Relaxed structures from a DFT study of Si on Ga's site at the threading screw (c-type) dislocation in GaN (P63mc)

They can include metastable forms and reference structures, such as a clean host or a free molecule. Learned potentials proposed many of the starting structures, and made any amorphous part.

The defect in the dipole's cell (Ga335N336Si, charge +1), relaxed in r2SCAN:
672
Lattice="17.5781 -19.2567 2.5678 20.6375 19.2567 -2.5087 0 0 10.3674" pbc="T T T"
N 15.381 13.302 -1.399
N 16.967 10.536 -1.344
N 23.314 10.563 -1.305
N 24.897 13.326 -1.293
N 20.14 10.553 -1.247
N 18.547 13.313 -1.195
N 21.723 13.324 -1.164
N 20.116 16.083 -0.951
N 23.293 16.092 -0.993
Ga 13.751 8.698 -0.921
Ga 26.52 8.73 -0.883
Ga 15.347 11.451 -0.806
Ga 15.345 5.949 -0.662
Ga 24.912 5.994 -0.671
Ga 16.942 8.703 -0.688
Ga 23.327 8.731 -0.667
Ga 24.926 11.476 -0.732
Ga 20.135 8.718 -0.601
Ga 18.537 11.459 -0.623
Ga 21.731 11.471 -0.6
Ga 16.937 14.205 -0.58
Ga 18.541 5.964 -0.512
Ga 21.731 5.979 -0.513
Ga 20.129 14.211 -0.464
Ga 23.323 14.221 -0.511
N 4.249 3.241 -0.251
Ga 16.956 3.213 -0.33
Ga 20.15 3.226 -0.28
Ga 23.339 3.246 -0.348
Ga 18.52 16.951 -0.245
Ga 21.706 16.963 -0.226
Ga 12.198 0.462 0.017
Ga 15.386 0.467 -0.011
Ga 18.569 0.471 0.003
Ga 21.741 0.485 0.014
Ga 24.885 0.522 -0.006
N 7.496 3.231 0.056
N 32.869 3.229 0.056
N 9.264 0.388 0.233
Ga 2.636 2.288 0.232
Ga 23.382 -2.261 0.384
Ga 5.829 2.287 0.351
Ga 34.491 2.255 0.395
N 28.252 -3.17 0.481
Ga 13.825 -2.283 0.479
N 9.053 5.951 0.499
N 31.241 5.973 0.489
Ga 26.565 -2.245 0.625
Ga 31.291 2.231 0.55
N 29.633 3.261 0.555
N 10.621 8.706 0.692
N 29.657 8.728 0.746
Ga 24.98 -5.018 0.783
N 8.948 -3.147 0.774
N 10.741 3.214 0.805
N 7.431 -5.928 0.919
Ga 12.243 -5.023 0.907
Ga 10.634 -2.243 0.936
Ga 9.052 2.386 0.87
Ga 7.395 5.032 0.87
Ga 32.888 5.029 0.872
N 28.069 5.966 0.947
N 12.223 5.946 0.968
N 13.794 8.699 1.034
Ga 10.65 -7.77 1.144
Ga 26.568 -7.785 1.078
N 31.381 -3.166 1.132
Ga 8.986 7.779 1.147
N 26.49 8.729 1.073
N 15.391 11.443 1.148
Ga 28.15 -5.008 1.185
N 24.901 11.495 1.223
N 5.814 -3.165 1.314
N 26.517 3.179 1.334
Ga 29.728 5.048 1.321
N 15.374 5.921 1.295
N 24.908 5.955 1.283
N 16.966 8.689 1.267
N 23.316 8.721 1.287
N 18.554 11.466 1.331
Ga 29.74 -7.792 1.441
Ga 9.063 -4.984 1.362
N 13.803 3.137 1.435
Ga 10.584 5.024 1.387
N 18.554 5.934 1.443
N 21.733 5.948 1.442
N 20.14 8.708 1.353
N 21.727 11.481 1.354
N 16.977 14.225 1.375
N 23.309 14.252 1.443
Ga 7.478 -7.769 1.5
N 34.52 -3.173 1.507
Ga 29.728 -2.235 1.528
Ga 12.164 7.787 1.533
N 20.138 14.237 1.49
N 16.976 3.166 1.628
N 23.344 3.185 1.61
Ga 28.116 7.809 1.559
Ga 13.757 10.536 1.642
Ga 31.329 -5.04 1.675
N 7.163 -0.371 1.661
N 28.258 0.371 1.725
N 20.16 3.18 1.676
Ga 26.524 10.568 1.718
N 18.546 16.991 1.709
N 21.712 17.002 1.728
Ga 5.877 -5.03 1.783
N 4.164 -0.391 1.805
N 32.892 -0.39 1.846
Ga 26.532 5.065 1.827
Ga 15.348 7.782 1.835
Ga 15.37 13.255 1.833
Ga 7.397 -2.252 1.887
N 1.023 -0.41 1.854
N 36.069 -0.416 1.92
N 15.415 0.395 1.945
Ga 28.114 2.294 1.871
Ga 13.752 5.027 1.864
Ga 24.93 7.815 1.851
Ga 16.951 10.527 1.887
Ga 23.334 10.562 1.926
Ga 24.929 13.319 1.935
N 29.534 -0.3 2.041
N 12.251 0.29 1.973
N 18.591 0.419 1.959
N 21.778 0.427 1.971
N 24.982 0.419 1.958
Ga 18.545 7.792 1.993
Ga 21.738 7.807 1.999
Ga 20.14 10.548 1.984
Ga 18.544 13.287 2.036
Ga 32.907 -2.306 2.139
Ga 12.231 2.219 2.051
Ga 16.95 5.042 2.094
Ga 23.337 5.063 2.084
Ga 21.734 13.303 2.066
Ga 4.25 -2.279 2.186
N 2.619 2.351 2.188
Ga 20.145 5.052 2.16
Ga 23.322 16.058 2.235
N 15.409 -16.029 2.311
N 18.613 -16.022 2.252
N 17.017 -2.337 2.276
N 20.21 -2.325 2.26
N 23.415 -2.319 2.343
Ga 8.806 0.344 2.307
Ga 15.382 2.288 2.314
Ga 24.939 2.317 2.286
N 5.805 2.381 2.301
Ga 20.129 16.041 2.278
N 13.837 -2.362 2.431
Ga 18.565 2.301 2.394
Ga 21.753 2.311 2.394
N 34.455 2.324 2.356
N 17.001 -13.29 2.507
N 20.211 -13.284 2.511
N 18.614 -5.071 2.483
N 21.813 -5.061 2.533
N 18.607 -10.549 2.607
N 17.01 -7.814 2.63
N 20.213 -7.806 2.616
N 15.418 -5.081 2.583
N 26.648 -2.334 2.599
Ga 2.603 0.461 2.589
Ga 5.718 0.475 2.583
Ga 31.353 0.515 2.579
N 31.207 2.409 2.611
N 13.794 -13.288 2.662
N 23.425 -13.288 2.689
N 15.403 -10.553 2.687
N 21.815 -10.545 2.683
N 25.011 -5.047 2.739
Ga 13.846 -0.459 2.75
Ga 17.005 -0.453 2.697
Ga 20.181 -0.445 2.701
Ga 23.366 -0.431 2.731
Ga 34.488 0.425 2.689
Ga 37.659 0.449 2.668
Ga 17.025 -16.975 2.804
N 13.812 -7.818 2.796
N 23.415 -7.799 2.754
Ga 26.56 -0.431 2.766
N 8.966 2.271 2.826
N 7.423 5.062 2.824
N 32.847 5.067 2.827
N 12.2 -10.539 2.915
N 25.017 -10.549 2.914
N 12.232 -5.092 2.86
N 10.679 -2.422 2.896
N 26.603 -7.796 3.034
Ga 18.615 -3.201 2.976
Ga 21.801 -3.19 3.014
Ga 4.204 3.213 2.975
Ga 15.422 -14.228 3.132
Ga 18.61 -14.222 3.062
Ga 21.795 -14.22 3.146
N 10.609 -7.773 3.101
N 28.2 -5.062 3.144
Ga 15.443 -3.21 3.065
Ga 10.717 -0.535 3.104
N 9.034 7.77 3.105
Ga 17.018 -11.471 3.24
Ga 20.203 -11.466 3.24
Ga 17.027 -5.961 3.203
Ga 20.208 -5.952 3.181
Ga 24.997 -3.168 3.19
Ga 32.879 3.181 3.181
Ga 15.431 -8.719 3.343
Ga 18.614 -8.713 3.256
Ga 21.798 -8.707 3.321
Ga 23.39 -5.942 3.31
N 9.01 -4.992 3.323
Ga 7.379 3.18 3.269
N 10.629 4.973 3.349
N 29.637 5.037 3.275
Ga 13.832 -11.467 3.394
Ga 23.385 -11.467 3.4
N 29.786 -7.797 3.398
Ga 13.853 -5.974 3.383
Ga 12.302 -3.24 3.362
Ga 24.975 -8.712 3.536
N 7.434 -7.756 3.458
N 29.923 -2.494 3.467
N 12.206 7.756 3.491
N 28.072 7.79 3.516
Ga 12.241 -8.702 3.573
Ga 26.556 -5.954 3.606
N 31.416 -5.086 3.625
N 13.792 10.534 3.598
Ga 10.656 -11.456 3.693
Ga 10.656 -5.932 3.727
N 5.845 -4.981 3.742
Ga 28.187 -3.242 3.714
Ga 8.981 5.927 3.723
Ga 31.298 5.944 3.716
N 26.49 10.561 3.674
N 7.428 -2.172 3.846
N 27.962 2.272 3.82
N 13.798 4.987 3.822
N 26.469 5.047 3.781
N 15.379 7.767 3.791
N 24.898 7.805 3.805
N 16.965 10.541 3.84
N 15.376 13.313 3.786
Ga 9.064 -8.691 3.906
Ga 28.151 -8.714 3.866
Ga 29.625 3.232 3.866
N 18.554 7.782 3.946
Ga 10.574 8.701 3.919
N 20.137 10.558 3.938
N 23.313 10.564 3.88
N 24.895 13.328 3.892
Ga 29.75 -5.971 4.029
Ga 9.08 -3.164 3.979
N 12.244 2.177 3.996
Ga 10.567 3.139 3.997
N 16.969 5.013 4.048
N 23.309 5.041 4.037
N 21.726 7.797 3.952
Ga 29.706 8.721 3.971
N 18.538 13.326 3.991
N 21.718 13.328 4.021
Ga 7.478 -5.928 4.147
N 32.988 -2.283 4.089
N 4.253 -2.232 4.142
Ga 29.704 -0.717 4.085
N 20.143 5.029 4.113
N 24.877 2.287 4.236
Ga 12.155 5.933 4.195
Ga 28.114 5.974 4.178
N 20.105 16.093 4.234
N 23.288 16.095 4.192
N 15.386 2.247 4.268
N 18.562 2.266 4.348
N 21.732 2.278 4.348
Ga 13.751 8.701 4.262
Ga 26.522 8.729 4.302
Ga 31.387 -3.31 4.39
Ga 15.346 11.459 4.378
Ga 5.896 -3.175 4.539
N 31.333 0.323 4.531
N 2.641 0.501 4.542
N 5.846 0.536 4.515
Ga 15.345 5.951 4.521
Ga 24.919 5.993 4.51
Ga 16.941 8.706 4.496
Ga 23.328 8.731 4.517
Ga 24.926 11.477 4.452
N 34.49 0.466 4.646
N 37.668 0.489 4.623
Ga 26.494 3.264 4.579
Ga 20.134 8.721 4.583
Ga 18.533 11.467 4.56
Ga 21.73 11.474 4.584
Ga 16.926 14.226 4.604
Ga 34.527 -3.238 4.74
N 13.777 -0.509 4.706
N 16.979 -0.491 4.652
N 20.161 -0.481 4.655
N 23.318 -0.475 4.683
N 26.406 -0.47 4.72
Ga 13.744 3.2 4.657
Ga 18.541 5.966 4.672
Ga 21.731 5.982 4.671
Ga 20.124 14.219 4.72
Ga 23.32 14.223 4.673
N 17.006 -16.92 4.763
Ga 23.321 3.248 4.841
N 18.602 -3.227 4.932
Ga 7.505 -0.402 4.9
Ga 28.011 0.511 4.942
N 4.245 3.24 4.933
Ga 16.954 3.214 4.854
Ga 20.143 3.227 4.904
Ga 18.507 16.969 4.941
N 18.603 -14.177 5.017
N 15.394 -3.234 5.021
N 21.808 -3.22 4.97
Ga 4.257 -0.448 5.038
Ga 21.7 16.968 4.958
N 15.402 -14.19 5.089
N 21.801 -14.166 5.1
N 20.214 -5.963 5.135
Ga 1.056 -0.462 5.082
Ga 32.913 -0.545 5.067
Ga 36.089 -0.482 5.149
N 10.464 -0.406 5.085
N 17.004 -11.446 5.194
N 20.209 -11.438 5.193
N 18.61 -8.705 5.21
N 17.006 -5.969 5.157
N 25.02 -3.212 5.15
Ga 12.197 0.462 5.202
Ga 15.384 0.467 5.173
Ga 18.567 0.471 5.187
Ga 21.736 0.484 5.198
Ga 24.875 0.518 5.179
N 7.494 3.23 5.24
N 32.795 3.155 5.176
N 15.404 -8.71 5.298
N 21.817 -8.703 5.276
N 13.796 -5.966 5.34
N 23.423 -5.96 5.267
N 12.167 -3.208 5.326
N 13.803 -11.453 5.35
N 23.412 -11.447 5.355
N 9.263 0.387 5.417
Ga 2.631 2.288 5.416
Ga 15.423 -16.068 5.543
Ga 18.604 -16.052 5.482
N 12.199 -8.708 5.53
N 25.019 -8.713 5.493
Ga 17.007 -2.284 5.505
Ga 20.194 -2.279 5.488
Ga 31.288 2.022 5.492
Ga 5.827 2.287 5.535
N 26.624 -5.949 5.565
Ga 23.38 -2.263 5.568
Ga 34.459 2.243 5.576
Ga 17.013 -13.305 5.735
Ga 20.195 -13.296 5.74
N 10.609 -11.472 5.65
N 10.591 -5.938 5.686
Ga 18.61 -5.036 5.713
N 28.254 -3.153 5.674
Ga 13.825 -2.283 5.663
N 31.227 5.937 5.677
N 9.053 5.951 5.683
Ga 18.608 -10.546 5.837
N 28.201 -8.722 5.824
Ga 20.205 -7.788 5.846
Ga 15.426 -5.039 5.813
Ga 21.798 -5.029 5.762
Ga 26.558 -2.241 5.807
N 29.727 3.099 5.838
Ga 13.838 -13.308 5.893
Ga 23.378 -13.301 5.916
Ga 15.425 -10.55 5.918
Ga 21.794 -10.542 5.912
N 9.021 -8.704 5.862
Ga 17.018 -7.793 5.861
N 10.621 8.707 5.876
N 29.661 8.718 5.926
Ga 13.833 -7.792 6.027
Ga 23.391 -7.786 5.983
N 29.794 -5.944 5.986
Ga 24.979 -5.018 5.968
N 8.947 -3.147 5.958
N 10.74 3.214 5.988
Ga 32.863 4.982 6.04
Ga 24.98 -10.552 6.142
Ga 12.242 -10.547 6.145
N 7.43 -5.927 6.103
Ga 12.243 -5.023 6.091
Ga 10.633 -2.243 6.12
Ga 9.051 2.385 6.053
Ga 7.394 5.032 6.054
N 28.117 5.911 6.139
N 12.223 5.946 6.152
N 13.794 8.7 6.218
Ga 10.652 -7.77 6.328
Ga 26.569 -7.781 6.262
N 31.372 -3.142 6.323
Ga 8.986 7.779 6.33
N 26.502 8.712 6.257
N 15.391 11.447 6.331
Ga 28.153 -4.996 6.37
N 24.906 11.489 6.407
Ga 9.063 -4.984 6.546
N 5.811 -3.164 6.498
N 26.531 3.167 6.53
Ga 29.761 4.942 6.525
N 15.374 5.922 6.478
N 24.918 5.951 6.463
N 16.966 8.69 6.45
N 20.141 8.708 6.537
N 23.32 8.718 6.471
N 18.554 11.467 6.514
N 21.728 11.48 6.537
Ga 29.741 -7.787 6.625
N 13.802 3.137 6.619
Ga 10.584 5.024 6.571
N 18.555 5.934 6.627
N 21.737 5.947 6.625
N 16.976 14.23 6.557
N 23.312 14.25 6.627
Ga 7.479 -7.77 6.684
N 34.496 -3.138 6.698
Ga 29.739 -2.178 6.715
Ga 12.164 7.787 6.716
Ga 28.131 7.781 6.733
N 20.139 14.238 6.673
N 7.16 -0.371 6.845
N 16.976 3.166 6.811
N 23.346 3.184 6.798
Ga 13.757 10.537 6.825
Ga 31.326 -5.025 6.86
N 28.243 0.387 6.926
N 20.16 3.18 6.861
Ga 26.529 10.558 6.9
N 18.55 16.996 6.893
N 21.715 17.002 6.911
Ga 5.876 -5.03 6.967
N 1.011 -0.405 7.038
N 4.159 -0.389 6.989
Ga 28.192 2.32 7.013
Ga 13.752 5.028 7.048
Ga 26.539 5.051 7.006
Ga 15.348 7.783 7.018
Ga 24.935 7.809 7.034
Ga 15.37 13.259 7.016
Ga 7.396 -2.252 7.071
N 36.039 -0.393 7.108
N 32.798 -0.276 7.053
N 15.415 0.394 7.129
N 18.591 0.419 7.143
N 24.979 0.416 7.141
Ga 16.951 10.528 7.07
Ga 23.336 10.559 7.109
Ga 24.932 13.315 7.118
N 29.555 -0.216 7.223
N 12.251 0.289 7.157
N 21.777 0.427 7.155
Ga 12.231 2.219 7.235
Ga 18.545 7.792 7.177
Ga 21.74 7.806 7.183
Ga 20.141 10.548 7.167
Ga 18.544 13.288 7.218
Ga 21.735 13.302 7.249
Ga 32.877 -2.245 7.328
Ga 16.951 5.042 7.277
Ga 20.147 5.052 7.344
Ga 23.342 5.062 7.267
N 18.603 -16.026 7.438
Ga 4.247 -2.278 7.37
N 20.21 -2.325 7.444
N 2.609 2.353 7.372
Ga 23.325 16.056 7.418
N 15.386 -16.04 7.502
N 17.017 -2.338 7.46
N 23.414 -2.319 7.527
Ga 8.804 0.344 7.49
Ga 15.382 2.288 7.498
Ga 24.951 2.315 7.461
N 5.801 2.381 7.484
N 34.362 2.375 7.546
Ga 20.131 16.041 7.46
N 13.837 -2.363 7.615
Ga 18.566 2.301 7.578
Ga 21.755 2.31 7.578
N 16.993 -13.296 7.691
N 20.208 -13.286 7.695
N 18.613 -5.072 7.667
N 21.813 -5.062 7.717
N 13.775 -13.317 7.849
N 18.604 -10.552 7.791
N 17.007 -7.818 7.814
N 20.212 -7.808 7.8
N 15.417 -5.084 7.767
N 26.645 -2.331 7.785
Ga 2.597 0.463 7.773
Ga 5.715 0.475 7.766
N 23.424 -13.289 7.873
N 15.395 -10.564 7.872
N 21.814 -10.546 7.867
N 23.414 -7.799 7.938
N 25.011 -5.046 7.924
Ga 13.845 -0.46 7.934
Ga 17.005 -0.454 7.881
Ga 20.181 -0.445 7.885
Ga 23.367 -0.431 7.914
Ga 26.569 -0.425 7.939
Ga 34.451 0.468 7.874
Ga 37.644 0.456 7.854
Ga 31.276 0.722 7.901
Ga 17.014 -16.979 7.992
N 13.809 -7.823 7.981
N 12.231 -5.094 8.043
N 8.964 2.27 8.009
N 7.422 5.061 8.007
N 32.825 5.097 7.997
N 12.195 -10.552 8.101
N 25.017 -10.549 8.098
N 10.679 -2.423 8.08
Ga 18.606 -14.223 8.246
N 26.604 -7.794 8.218
Ga 15.443 -3.212 8.248
Ga 18.614 -3.202 8.16
Ga 21.8 -3.19 8.197
Ga 4.198 3.213 8.159
Ga 15.416 -14.235 8.318
Ga 21.793 -14.22 8.33
N 10.609 -7.778 8.285
N 28.203 -5.055 8.328
Ga 10.716 -0.536 8.288
N 30.973 2.593 8.285
N 9.033 7.769 8.288
Ga 17.014 -11.475 8.424
Ga 20.201 -11.467 8.424
Ga 18.613 -8.715 8.44
Ga 17.026 -5.964 8.386
Ga 20.207 -5.953 8.365
Ga 24.997 -3.167 8.373
Ga 15.428 -8.726 8.527
Ga 21.797 -8.707 8.505
Ga 23.39 -5.942 8.493
N 9.011 -4.995 8.507
Ga 12.302 -3.242 8.546
Ga 7.377 3.18 8.452
Ga 32.796 3.253 8.475
N 29.597 4.943 8.539
N 10.628 4.972 8.533
Ga 13.823 -11.483 8.578
Ga 23.385 -11.467 8.584
N 7.437 -7.761 8.641
N 29.787 -7.794 8.582
Ga 13.852 -5.978 8.567
Ga 24.976 -8.711 8.719
N 29.923 -2.462 8.655
N 12.206 7.754 8.674
N 28.072 7.785 8.691
Ga 12.238 -8.711 8.757
Ga 26.558 -5.951 8.788
N 31.414 -5.077 8.808
N 13.792 10.53 8.781
Ga 10.651 -11.482 8.872
Ga 10.656 -5.936 8.91
N 5.846 -4.984 8.925
Ga 28.19 -3.231 8.888
Ga 8.98 5.926 8.907
Ga 31.278 5.946 8.907
N 26.491 10.56 8.856
Ga 28.151 -8.713 9.049
N 7.429 -2.173 9.029
N 28.111 2.415 8.961
N 13.798 4.987 9.006
N 26.452 5.051 8.959
N 15.379 7.765 8.974
N 24.897 7.804 8.988
Ga 9.066 -8.7 9.089
N 18.555 7.78 9.13
N 21.728 7.795 9.136
Ga 10.573 8.699 9.103
Ga 29.75 -5.968 9.212
Ga 9.08 -3.166 9.162
N 12.244 2.177 9.18
Ga 10.567 3.138 9.181
Si 29.602 3.283 9.159
N 16.97 5.012 9.232
N 23.308 5.039 9.22
Ga 29.699 8.723 9.157
Ga 7.479 -5.932 9.33
N 32.993 -2.261 9.265
N 4.255 -2.234 9.325
Ga 29.767 -0.692 9.308
N 20.143 5.027 9.297
N 24.912 2.289 9.414
Ga 12.155 5.931 9.379
Ga 28.08 5.984 9.368
N 15.387 2.247 9.452
N 18.567 2.266 9.532
N 21.744 2.278 9.532
Ga 31.393 -3.3 9.567
Ga 5.897 -3.176 9.722
N 2.646 0.501 9.725
N 5.849 0.535 9.699
Ga 26.527 3.273 9.744
N 16.981 -0.491 9.836
N 20.165 -0.48 9.839
N 31.344 0.39 9.839
N 34.509 0.487 9.823
N 37.677 0.492 9.806
Ga 13.745 3.199 9.841
N 16.978 -16.913 9.949
Ga 34.529 -3.233 9.917
N 13.778 -0.509 9.89
N 23.326 -0.472 9.868
N 26.422 -0.45 9.895
N 18.603 -3.226 10.115
Ga 7.507 -0.403 10.083
Ga 28.039 0.494 10.128
N 18.598 -14.175 10.2
N 15.394 -3.234 10.205
N 21.81 -3.219 10.154
Ga 32.927 -0.524 10.246
Ga 4.26 -0.449 10.222
N 15.393 -14.18 10.273
N 21.799 -14.166 10.283
N 17.006 -5.969 10.341
N 20.215 -5.963 10.319
N 25.024 -3.208 10.334
Ga 1.062 -0.463 10.265
Ga 36.096 -0.477 10.328
N 10.465 -0.406 10.269
N 17.002 -11.445 10.378
N 20.207 -11.438 10.377
N 18.61 -8.705 10.393
N 13.798 -11.445 10.532
N 23.411 -11.448 10.538
N 15.403 -8.708 10.481
N 21.816 -8.703 10.46
N 13.795 -5.967 10.524
N 23.423 -5.959 10.45
N 12.167 -3.208 10.51
Ga 15.384 -16.056 10.725
Ga 18.59 -16.05 10.665
N 12.195 -8.711 10.714
N 25.018 -8.715 10.676
N 26.622 -5.954 10.747
Ga 17.008 -2.284 10.689
Ga 20.195 -2.278 10.672
N 10.591 -11.479 10.831
Ga 17.009 -13.304 10.92
Ga 20.193 -13.296 10.924
N 10.591 -5.938 10.87
Ga 18.611 -5.035 10.897
Ga 21.798 -5.028 10.946
Ga 18.607 -10.545 11.021
N 9.02 -8.704 11.045
N 28.199 -8.725 11.007
Ga 17.018 -7.792 11.044
Ga 20.205 -7.788 11.029
Ga 15.426 -5.04 10.997
Ga 13.829 -13.297 11.072
Ga 23.377 -13.302 11.099
Ga 15.423 -10.547 11.101
Ga 21.793 -10.543 11.095
Ga 13.831 -7.794 11.21
Ga 23.391 -7.786 11.166
N 29.793 -5.952 11.17
Ga 24.979 -10.554 11.325
Ga 12.233 -10.55 11.326
